Relaxed structures: R-3m MgCN2(01-12) on I41/a CaMoO4(101)

4 cells of MgCN2(01-12) on 2 of CaMoO4(101), with [01-1-1] along [010]; the film is strained by +2.9% and −4.0% in the plane and +0.0% along its normal. The learned potential PET-MAD placed the film on the substrate, for up to three pairs of terminations. DFT then relaxed up to 6 Å on each side of the interface, with the rest of the substrate held and the rest of the film rigid, and the same atoms of each slab alone.

The interface (28 C, 16 Ca, 28 Mg, 16 Mo, 56 N and 64 O atoms), relaxed in r2SCAN+rVV10:
208
Lattice="5.2092 0 0 0 12.4472 0 0 0 50.4" pbc="T T F"
O 1.528 5.68 7.053
O 4.133 11.903 7.053
Ca 2.656 1.229 7.48
O 3.224 3.433 7.458
Ca 0.052 7.452 7.48
O 0.619 9.657 7.458
O 0.702 2.511 7.97
O 3.307 8.735 7.97
Mo 2.566 4.871 8.222
Mo 5.171 11.095 8.222
O 3.959 5.946 8.561
O 1.354 12.17 8.561
O 3.961 1.038 9.306
O 1.357 7.262 9.306
Mo 0.012 2.276 9.562
Mo 2.616 8.499 9.562
O 1.731 4.484 9.764
O 4.336 10.707 9.764
O 4.386 3.67 10.286
O 1.781 9.893 10.286
O 1.32 1.719 10.633
O 3.925 7.942 10.633
Ca 5.201 5.879 10.721
Ca 2.596 12.103 10.721
Ca 2.6 3.356 11.876
Ca 5.205 9.579 11.876
O 3.952 1.324 11.965
O 1.348 7.548 11.965
O 3.404 5.59 12.34
O 0.799 11.813 12.34
O 0.799 4.781 12.713
O 3.404 11.005 12.713
Mo 0 0.773 13.081
Mo 2.605 6.997 13.081
O 1.262 1.987 13.402
O 3.866 8.211 13.402
O 3.947 3.217 13.943
O 1.343 9.44 13.943
Mo 0 4.43 14.264
Mo 2.605 10.654 14.264
O 4.41 0.422 14.632
O 1.805 6.646 14.632
O 4.41 5.838 15.005
O 1.805 12.061 15.005
Ca 2.605 1.863 15.447
O 1.262 3.886 15.395
Ca 0 8.087 15.447
O 3.866 10.109 15.395
Ca 2.605 5.52 16.63
Ca 0 11.744 16.63
O 3.947 3.498 16.681
O 1.343 9.722 16.681
O 0.799 1.546 17.072
O 3.404 7.77 17.072
O 3.404 0.738 17.444
O 0.799 6.961 17.444
Mo 0 2.954 17.812
Mo 2.605 9.177 17.812
O 1.262 4.167 18.133
O 3.866 10.391 18.133
O 3.947 5.397 18.674
O 1.343 11.62 18.674
Mo 2.605 0.387 18.995
Mo 0 6.61 18.995
O 4.41 2.603 19.364
O 1.805 8.826 19.364
O 1.805 1.794 19.736
O 4.41 8.018 19.736
O 1.257 6.054 20.107
O 3.853 12.281 20.124
Ca 2.603 4.035 20.202
Ca 0.009 10.253 20.19
Ca 0.009 1.499 21.356
Ca 2.611 7.72 21.353
O 1.287 11.901 21.444
O 3.883 5.635 21.459
O 0.834 3.704 21.8
O 3.447 9.945 21.792
O 0.855 9.143 22.219
O 3.517 2.862 22.387
Mo 5.2 5.093 22.533
Mo 2.596 11.333 22.512
O 3.81 0.164 22.81
O 1.25 6.329 22.753
O 1.245 1.45 23.508
O 3.869 7.641 23.476
Mo 0.015 8.779 23.767
Mo 2.663 2.453 23.9
O 4.548 4.858 24.144
O 1.885 11.035 24.079
O 2.042 3.913 24.607
Ca 2.555 6.165 24.625
O 4.516 10.181 24.58
Ca 0.006 12.346 24.607
O 1.103 8.01 24.887
O 3.61 1.618 25.191
N 0.192 12.36 27.011
N 0.25 3.014 27.161
N 2.803 6.173 27.162
Mg 3.963 1.54 27.282
N 0.36 6.138 27.313
C 1.562 6.157 27.261
N 0.29 9.3 27.378
C 1.369 12.345 27.358
C 1.42 3.066 27.452
Mg 4.145 4.566 27.488
C 1.482 9.255 27.547
Mg 4.059 10.785 27.543
Mg 4.185 7.723 27.574
N 2.542 12.337 27.715
N 2.611 3.111 27.785
N 2.693 9.212 27.79
N 4.212 1.473 29.608
N 4.211 4.627 29.67
N 4.215 7.657 29.724
N 4.217 10.85 29.703
C 0.153 1.475 30.01
Mg 2.776 3.019 29.976
C 0.165 4.616 30.041
Mg 2.795 9.267 30.02
Mg 2.767 12.391 30.003
Mg 2.795 6.133 30.121
C 0.177 7.666 30.069
C 0.172 10.825 30.069
N 1.312 1.476 30.421
N 1.331 4.603 30.415
N 1.351 7.677 30.415
N 1.339 10.798 30.438
N 3.077 3.078 32.184
N 3.077 6.19 32.184
N 3.077 9.302 32.184
N 3.077 12.414 32.184
Mg 1.601 1.423 32.654
C 4.202 2.976 32.654
Mg 1.601 4.535 32.654
C 4.202 6.088 32.654
Mg 1.601 7.646 32.654
C 4.202 9.2 32.654
Mg 1.601 10.758 32.654
C 4.202 12.312 32.654
N 0.119 2.876 33.122
N 0.119 5.988 33.122
N 0.119 9.1 33.122
N 0.119 12.211 33.122
N 2.009 1.523 34.793
N 2.009 4.634 34.793
N 2.009 7.746 34.793
N 2.009 10.858 34.793
C 3.135 1.42 35.263
Mg 0.532 2.979 35.263
C 3.135 4.532 35.263
Mg 0.532 6.09 35.263
C 3.135 7.644 35.263
Mg 0.532 9.202 35.263
C 3.135 10.756 35.263
Mg 0.532 12.314 35.263
N 4.26 1.32 35.731
N 4.26 4.432 35.731
N 4.26 7.544 35.731
N 4.26 10.655 35.731
N 0.941 3.078 37.402
N 0.941 6.19 37.402
N 0.941 9.302 37.402
N 0.941 12.414 37.402
Mg 4.674 1.423 37.871
C 2.067 2.976 37.871
Mg 4.674 4.535 37.871
C 2.067 6.088 37.871
Mg 4.674 7.646 37.871
C 2.067 9.2 37.871
Mg 4.674 10.758 37.871
C 2.067 12.312 37.871
N 3.192 2.876 38.34
N 3.192 5.988 38.34
N 3.192 9.1 38.34
N 3.192 12.211 38.34
N 4.97 1.373 40.078
N 4.97 4.485 40.078
N 4.97 7.596 40.078
N 4.97 10.708 40.078
C 0.923 1.367 40.451
Mg 3.528 2.92 40.505
C 0.923 4.478 40.451
Mg 3.528 6.032 40.505
C 0.923 7.59 40.451
Mg 3.528 9.143 40.505
C 0.923 10.702 40.451
Mg 3.528 12.255 40.505
N 2.082 1.36 40.821
N 2.082 4.472 40.821
N 2.082 7.584 40.821
N 2.082 10.696 40.821
N 3.7 2.92 42.781
N 3.7 6.032 42.781
N 3.7 9.143 42.781
N 3.7 12.255 42.781
Mg 2.238 1.363 42.971
Mg 2.238 4.475 42.971
Mg 2.238 7.587 42.971
Mg 2.238 10.699 42.971
C 4.899 2.92 43.09
C 4.899 6.032 43.09
C 4.899 9.144 43.09
C 4.899 12.255 43.09
N 0.871 2.922 43.345
N 0.871 6.034 43.345
N 0.871 9.146 43.345
N 0.871 12.258 43.345

The strained slab of R-3m MgCN2(01-12) alone (28 C, 28 Mg and 56 N atoms), relaxed in r2SCAN+rVV10:
112
Lattice="5.2092 0 0 0 12.4472 0 0 0 30.24" pbc="T T F"
N 0.24 3.037 7.021
N 0.24 6.149 7.021
N 0.24 9.261 7.021
N 0.24 12.373 7.021
C 1.423 3.037 7.284
C 1.423 6.148 7.284
C 1.423 9.26 7.284
C 1.423 12.372 7.284
Mg 4.085 1.481 7.423
Mg 4.085 4.593 7.423
Mg 4.085 7.705 7.423
Mg 4.085 10.816 7.423
N 2.624 3.036 7.587
N 2.624 6.148 7.587
N 2.624 9.26 7.587
N 2.624 12.372 7.587
N 4.23 1.483 9.561
N 4.23 4.595 9.561
N 4.23 7.707 9.561
N 4.23 10.818 9.561
C 0.185 1.477 9.928
Mg 2.787 3.034 9.88
C 0.185 4.589 9.928
Mg 2.787 6.146 9.88
C 0.185 7.7 9.928
Mg 2.787 9.258 9.88
C 0.185 10.812 9.928
Mg 2.787 12.37 9.88
N 1.351 1.47 10.295
N 1.351 4.582 10.295
N 1.351 7.694 10.295
N 1.351 10.806 10.295
N 3.107 3.078 12.043
N 3.107 6.19 12.043
N 3.107 9.302 12.043
N 3.107 12.414 12.043
Mg 1.63 1.423 12.513
C 4.232 2.976 12.513
Mg 1.63 4.535 12.513
C 4.232 6.088 12.513
Mg 1.63 7.646 12.513
C 4.232 9.2 12.513
Mg 1.63 10.758 12.513
C 4.232 12.312 12.513
N 0.148 2.876 12.981
N 0.148 5.988 12.981
N 0.148 9.099 12.981
N 0.148 12.211 12.981
N 2.039 1.522 14.652
N 2.039 4.634 14.652
N 2.039 7.746 14.652
N 2.039 10.858 14.652
C 3.164 1.42 15.121
Mg 0.562 2.979 15.121
C 3.164 4.532 15.121
Mg 0.562 6.09 15.121
C 3.164 7.644 15.121
Mg 0.562 9.202 15.121
C 3.164 10.756 15.121
Mg 0.562 12.314 15.121
N 4.29 1.32 15.59
N 4.29 4.432 15.59
N 4.29 7.543 15.59
N 4.29 10.655 15.59
N 0.971 3.078 17.261
N 0.971 6.19 17.261
N 0.971 9.302 17.261
N 0.971 12.414 17.261
Mg 4.704 1.423 17.73
C 2.096 2.976 17.73
Mg 4.704 4.535 17.73
C 2.096 6.088 17.73
Mg 4.704 7.646 17.73
C 2.096 9.2 17.73
Mg 4.704 10.758 17.73
C 2.096 12.312 17.73
N 3.222 2.876 18.198
N 3.222 5.988 18.198
N 3.222 9.099 18.198
N 3.222 12.211 18.198
N 5 1.373 19.936
N 5 4.485 19.936
N 5 7.596 19.936
N 5 10.708 19.936
C 0.953 1.367 20.309
C 0.953 4.478 20.309
C 0.953 7.59 20.309
C 0.953 10.702 20.309
Mg 3.558 2.92 20.364
Mg 3.558 6.032 20.364
Mg 3.558 9.143 20.364
Mg 3.558 12.255 20.364
N 2.112 1.36 20.68
N 2.112 4.472 20.68
N 2.112 7.584 20.68
N 2.112 10.696 20.68
N 3.73 2.92 22.64
N 3.73 6.031 22.64
N 3.73 9.143 22.64
N 3.73 12.255 22.64
Mg 2.268 1.363 22.83
Mg 2.268 4.475 22.83
Mg 2.268 7.587 22.83
Mg 2.268 10.699 22.83
C 4.928 2.92 22.948
C 4.928 6.032 22.948
C 4.928 9.144 22.948
C 4.928 12.255 22.948
N 0.9 2.922 23.204
N 0.9 6.034 23.204
N 0.9 9.146 23.204
N 0.9 12.258 23.204
